Relaxed crystal structures

Ti4ZnBi2 (I4/mcm), relaxed in r2SCAN:
{"group": "I4/mcm", "cell": {"a": 10.629, "c": 5.008}, "sites": [["Ti", "16k", 0.0869, 0.2062, 0], ["Zn", "4a", 0, 0, 0.25], ["Bi", "8h", 0.1403, 0.6403, 0]]}

Pr2ZnBi4 (P-4m2), relaxed in r2SCAN:
{"group": "P-4m2", "cell": {"a": 4.572, "c": 10.129}, "sites": [["Pr", "2g", 0, 0.5, 0.2421], ["Zn", "1a", 0, 0, 0], ["Bi", "1c", 0.5, 0.5, 0.5], ["Bi", "1d", 0, 0, 0.5], ["Bi", "2g", 0, 0.5, 0.8471]]}

Pr2ZnSb4 (P-4m2), relaxed in r2SCAN:
{"group": "P-4m2", "cell": {"a": 4.388, "c": 10.248}, "sites": [["Pr", "2g", 0, 0.5, 0.2502], ["Zn", "1a", 0, 0, 0], ["Sb", "1c", 0.5, 0.5, 0.5], ["Sb", "1d", 0, 0, 0.5], ["Sb", "2g", 0, 0.5, 0.8523]]}

PrAgSb2 (P4/nmm), relaxed in r2SCAN:
{"group": "P4/nmm", "origin": 2, "cell": {"a": 4.37, "c": 10.986}, "sites": [["Pr", "2c", 0.25, 0.25, 0.2361], ["Ag", "2b", 0.75, 0.25, 0.5], ["Sb", "2a", 0.75, 0.25, 0], ["Sb", "2c", 0.25, 0.25, 0.6706]]}

Rh4ZnSi2 (P4/mmm), relaxed in r2SCAN:
{"group": "P4/mmm", "cell": {"a": 4.059, "c": 5.734}, "sites": [["Rh", "4i", 0, 0.5, 0.2577], ["Zn", "1a", 0, 0, 0], ["Si", "1b", 0, 0, 0.5], ["Si", "1c", 0.5, 0.5, 0]]}

Rh4ZnSi2 (I4/mmm), relaxed in r2SCAN:
{"group": "I4/mmm", "cell": {"a": 2.875, "c": 21.982}, "sites": [["Zn", "2a", 0, 0, 0], ["Rh", "4e", 0, 0, 0.4249], ["Si", "4e", 0, 0, 0.1415], ["Rh", "4e", 0, 0, 0.2978]]}
